Relaxed structures: Pbcn W2C(101) on P-1 Fe3Al2Si3(001)

2 cells of W2C(101) on 3 of Fe3Al2Si3(001), with [10-1] along [110]; the film is strained by +1.4% and −2.4% in the plane and +0.7% along its normal. The learned potential PET-MAD placed the film on the substrate, for up to three pairs of terminations. DFT then relaxed up to 6 Å on each side of the interface, with the rest of the substrate held and the rest of the film rigid, and the same atoms of each slab alone.

The interface (48 Al, 28 C, 72 Fe, 72 Si and 56 W atoms), relaxed in r2SCAN+rVV10:
276
Lattice="3.4 6.1499 0 -10.2671 6.1499 0 0 0 53.76" pbc="T T F"
Al -3.953 2.809 7.039
Al 0.603 2.809 7.039
Al -5.109 8.959 7.039
Fe -1.68 2.778 7.526
Fe -7.392 8.928 7.526
Fe -2.836 8.928 7.526
Si -5.205 4.795 7.858
Si -0.65 4.795 7.858
Si -6.361 10.945 7.858
Fe -7.4 4.819 8.598
Fe -2.844 4.819 8.598
Fe 1.711 4.819 8.598
Al -0.765 1.001 8.729
Al -6.476 7.151 8.729
Al -1.92 7.151 8.729
Si -2.93 2.632 9.394
Si -8.642 8.781 9.394
Si -4.086 8.781 9.394
Fe -5.227 3.541 9.879
Fe -0.671 3.541 9.879
Fe -6.382 9.691 9.879
Si -8.634 5.757 10.135
Si -4.078 5.757 10.135
Si 0.477 5.757 10.135
Si -6.356 5.315 10.637
Si -1.801 5.315 10.637
Si 2.755 5.315 10.637
Fe 0.541 1.337 10.995
Fe -5.171 7.487 10.995
Fe -0.615 7.487 10.995
Si -1.701 2.232 11.476
Si -7.412 8.382 11.476
Si -2.857 8.382 11.476
Al -4.053 3.814 11.948
Al 0.503 3.814 11.948
Al -5.209 9.964 11.948
Fe -7.559 6.224 12.224
Fe -3.003 6.224 12.224
Fe 1.553 6.224 12.224
Si -9.773 6.428 13.036
Si -5.217 6.428 13.036
Si -0.662 6.428 13.036
Fe -2.853 2.206 13.418
Fe -8.565 8.356 13.418
Fe -4.009 8.356 13.418
Al -6.538 4.413 13.469
Al -1.982 4.413 13.469
Al -7.694 10.563 13.469
Al -0.571 2.453 14.14
Al -6.283 8.603 14.14
Al -1.727 8.603 14.14
Fe -4.256 4.66 14.191
Fe 0.299 4.66 14.191
Fe -5.412 10.81 14.191
Si -7.603 6.588 14.573
Si -3.048 6.588 14.573
Si 1.508 6.588 14.573
Fe -9.823 6.785 15.384
Fe -5.267 6.785 15.384
Fe -0.712 6.785 15.384
Al -3.044 3.068 15.655
Al 1.511 3.068 15.655
Al -4.2 9.218 15.655
Si -5.385 4.636 16.169
Si -0.83 4.636 16.169
Si -6.541 10.786 16.169
Fe -7.649 5.513 16.62
Fe -3.093 5.513 16.62
Fe 1.463 5.513 16.62
Si -0.777 1.515 16.984
Si -6.488 7.665 16.984
Si -1.932 7.665 16.984
Si -8.763 7.282 17.422
Si -4.207 7.282 17.422
Si 0.348 7.282 17.422
Fe -1.891 3.284 17.787
Fe -7.602 9.433 17.787
Fe -3.047 9.433 17.787
Si -4.154 4.161 18.238
Si 0.401 4.161 18.238
Si -5.31 10.311 18.238
Al -6.495 5.729 18.751
Al -1.939 5.729 18.751
Al 2.616 5.729 18.751
Fe 0.283 2.012 19.022
Fe -5.428 8.162 19.022
Fe -0.872 8.162 19.022
Si -1.936 2.209 19.834
Si -7.647 8.359 19.834
Si -3.092 8.359 19.834
Fe -5.283 4.137 20.215
Fe -0.728 4.137 20.215
Fe -6.439 10.287 20.215
Al -8.968 6.343 20.266
Al -4.412 6.343 20.266
Al 0.143 6.343 20.266
Al -3.001 4.384 20.938
Al 1.554 4.384 20.938
Al -4.157 10.534 20.938
Fe -6.686 6.59 20.989
Fe -2.131 6.59 20.989
Fe 2.425 6.59 20.989
Si 0.234 2.368 21.37
Si -5.478 8.518 21.37
Si -0.922 8.518 21.37
Fe -1.986 2.566 22.182
Fe -7.697 8.716 22.182
Fe -3.142 8.716 22.182
Al -5.474 4.999 22.452
Al -0.919 4.999 22.452
Al -6.63 11.149 22.452
Si -7.815 6.566 22.966
Si -3.26 6.566 22.966
Si 1.296 6.566 22.966
Fe 0.188 1.294 23.417
Fe -5.523 7.444 23.417
Fe -0.967 7.444 23.417
Si -3.207 3.446 23.781
Si 1.349 3.446 23.781
Si -4.362 9.596 23.781
Si -0.926 3.062 24.22
Si -6.637 9.212 24.22
Si -2.082 9.212 24.22
Fe -4.321 5.214 24.584
Fe 0.235 5.214 24.584
Fe -5.477 11.364 24.584
Si -6.584 6.092 25.035
Si -2.029 6.092 25.035
Si 2.527 6.092 25.035
Al -8.925 7.659 25.549
Al -4.37 7.659 25.549
Al 0.186 7.659 25.549
Fe -2.147 3.942 25.819
Fe -7.858 10.092 25.819
Fe -3.302 10.092 25.819
Si -4.366 4.14 26.631
Si 0.189 4.14 26.631
Si -5.522 10.29 26.631
Fe -7.713 6.067 27.012
Fe -3.158 6.067 27.012
Fe 1.398 6.067 27.012
Al -1.131 2.124 27.063
Al -6.843 8.274 27.063
Al -2.287 8.274 27.063
Al -9.987 6.314 27.735
Al -5.431 6.314 27.735
Al -0.876 6.314 27.735
Fe -3.405 2.371 27.786
Fe 1.151 2.371 27.786
Fe -4.561 8.521 27.786
Si -6.752 4.299 28.167
Si -2.196 4.299 28.167
Si 2.359 4.299 28.167
Fe -4.404 4.502 28.973
Fe 0.14 4.509 28.987
Fe -5.569 10.647 28.983
Al -7.9 6.929 29.237
Al -3.349 6.941 29.257
Al 1.2 6.912 29.256
Si -0.03 2.35 29.698
Si -5.67 8.5 29.78
Si -1.092 8.508 29.79
Fe -2.258 3.225 30.217
Fe -7.937 9.383 30.191
Fe -3.377 9.398 30.222
Si -1.054 5.494 30.536
Si -5.624 5.38 30.558
Si -6.808 11.53 30.574
Si -7.922 5.002 31.006
Si -3.326 4.999 31.032
Si 1.19 4.966 31.079
Fe -1.01 1.017 31.343
Fe -6.757 7.127 31.356
Fe -2.167 7.207 31.377
Si -9.04 8.004 31.667
Si -4.373 8.069 31.858
Si 0.118 8.032 31.979
Al -5.428 3.492 32.342
Al -1.088 3.661 32.297
Al -6.837 9.631 32.401
Fe -4.537 5.883 32.608
Fe -0.072 5.891 32.641
Fe -9.139 5.832 32.677
Si -6.768 5.741 33.314
Si -2.34 5.937 33.331
Si 2.241 5.908 33.391
Fe -0.081 2.041 33.486
Fe -5.751 7.798 33.622
Fe -1.37 7.988 33.929
Al -8.138 7.76 34.051
Al -4.873 10.033 34.097
Al -2.753 2.703 34.85
C -0.746 3.213 34.93
W -5.273 4.332 34.967
C -5.796 6.388 35.033
C -2.777 8.647 35.087
C 2.293 5.431 35.285
W -3.707 6.857 35.266
W -0.174 1.062 35.467
W -1.246 5.18 35.508
W 1.261 3.71 35.551
W -6.233 8.342 35.829
W 0.907 6.416 36.669
W -1.519 8.051 36.714
W -4.033 9.549 36.667
W -6.625 11.052 36.844
C -2.51 6.19 36.865
C -2.904 2.323 36.964
C -8.017 5.398 36.989
C -7.696 9.264 37.039
W -6.051 5.932 37.127
W -3.487 4.342 37.204
W -0.943 2.87 37.254
W -8.579 7.386 37.302
W -1.198 5.548 38.425
W -3.675 7.143 38.413
W 1.418 4.052 38.491
W -6.274 8.643 38.495
C -4.686 5.295 38.65
C 0.429 2.192 38.73
C 0.814 6.082 38.716
C -4.268 9.145 38.736
W -0.544 0.344 38.987
W -3.112 1.947 39.037
W -5.656 3.458 38.993
W -8.203 5.005 39.087
W -0.796 3.122 40.183
W -3.355 4.692 40.188
W -5.911 6.188 40.153
W -8.497 7.75 40.241
C -4.367 2.861 40.501
C -1.351 5.144 40.506
C -9.501 5.936 40.501
C -6.484 8.219 40.506
W 0.64 5.674 40.79
W -1.955 7.166 40.758
W -4.494 8.749 40.79
W -7.089 10.241 40.758
W -0.397 0.693 41.994
W -3.009 2.167 41.953
W -5.53 3.768 41.994
W -8.143 5.241 41.953
C -1.02 2.712 42.222
C 1.994 4.995 42.235
C -6.154 5.787 42.222
C -3.139 8.07 42.235
W 0.992 3.156 42.541
W -4.141 6.231 42.541
W -1.564 4.726 42.581
W -6.697 7.8 42.581
W 0.756 5.872 43.698
W -4.378 8.947 43.698
W -1.848 7.465 43.761
W -6.981 10.54 43.761
C 0.163 7.912 44.006
C -4.971 10.987 44.006
C -2.79 5.596 44.056
C -7.924 8.671 44.056
W -1.231 2.263 44.284
W -3.866 3.811 44.343
W -6.364 5.338 44.284
W -8.999 6.886 44.343
W 1.071 3.506 45.401
W -1.29 4.882 45.394
W -4.063 6.581 45.401
W -6.423 7.957 45.394
W 2.623 5.953 45.891
W -2.51 9.028 45.891
C 0.202 1.665 45.955
C -4.932 4.74 45.955
C 0.607 5.479 45.987
W -0.051 7.45 45.969
C -4.527 8.554 45.987
W -5.184 10.525 45.969
W -1.371 2.631 46.776
W -6.504 5.706 46.776

The strained slab of Pbcn W2C(101) alone (28 C and 56 W atoms), relaxed in r2SCAN+rVV10:
84
Lattice="3.4 6.1499 0 -10.2671 6.1499 0 0 0 25.6" pbc="T T F"
C -0.55 3.323 6.921
C -5.684 6.398 6.921
C 2.401 5.654 7.123
C -2.732 8.729 7.123
W -0.096 1.334 7.18
W -5.229 4.409 7.179
W 1.368 3.906 7.532
W -3.765 6.981 7.532
W -1.204 5.139 7.622
W -6.338 8.213 7.622
W 1.02 6.479 8.578
W -1.459 8.038 8.65
W -4.114 9.553 8.578
W -6.592 11.113 8.65
C -2.887 2.336 8.81
C -8.02 5.411 8.81
C -2.496 6.204 8.899
C -7.63 9.279 8.899
W -0.932 2.837 9.069
W -3.469 4.329 9.09
W -6.065 5.912 9.069
W -8.602 7.404 9.09
W -1.14 5.587 10.348
W -6.273 8.662 10.348
W 1.455 4.044 10.359
W -3.678 7.119 10.359
C 0.462 2.196 10.585
C -4.672 5.271 10.585
C 0.867 6.074 10.608
C -4.266 9.149 10.608
W -0.501 0.362 10.873
W -5.635 3.437 10.873
W -3.068 1.934 10.964
W -8.202 5.009 10.964
W -0.778 3.126 12.054
W -3.335 4.702 12.119
W -5.911 6.201 12.054
W -8.468 7.777 12.119
C -4.332 2.871 12.394
C -1.316 5.155 12.399
C -9.466 5.946 12.394
C -6.449 8.23 12.399
W 0.675 5.684 12.683
W -1.92 7.177 12.651
W -4.459 8.759 12.683
W -7.054 10.252 12.651
W -2.974 2.177 13.846
W -8.108 5.252 13.846
W -0.362 0.704 13.887
W -5.495 3.779 13.887
C -0.985 2.722 14.115
C 2.029 5.006 14.128
C -6.119 5.797 14.115
C -3.104 8.081 14.128
W 1.027 3.166 14.434
W -4.106 6.241 14.434
W -1.529 4.736 14.474
W -6.662 7.811 14.474
W 0.791 5.883 15.591
W -4.343 8.958 15.591
W -1.813 7.475 15.654
W -6.946 10.55 15.654
C -2.755 5.607 15.949
C 0.198 7.922 15.899
C -7.889 8.682 15.949
C -4.936 10.997 15.899
W -1.196 2.274 16.177
W -3.831 3.821 16.235
W -6.329 5.348 16.177
W -8.964 6.896 16.235
W 1.106 3.517 17.294
W -1.255 4.892 17.287
W -4.028 6.592 17.294
W -6.388 7.967 17.287
C 0.237 1.675 17.847
C -4.897 4.75 17.847
W 2.658 5.963 17.784
W -2.475 9.038 17.784
C 0.642 5.49 17.88
W -0.016 7.461 17.862
C -4.492 8.565 17.88
W -5.149 10.536 17.862
W -1.336 2.641 18.669
W -6.469 5.716 18.669
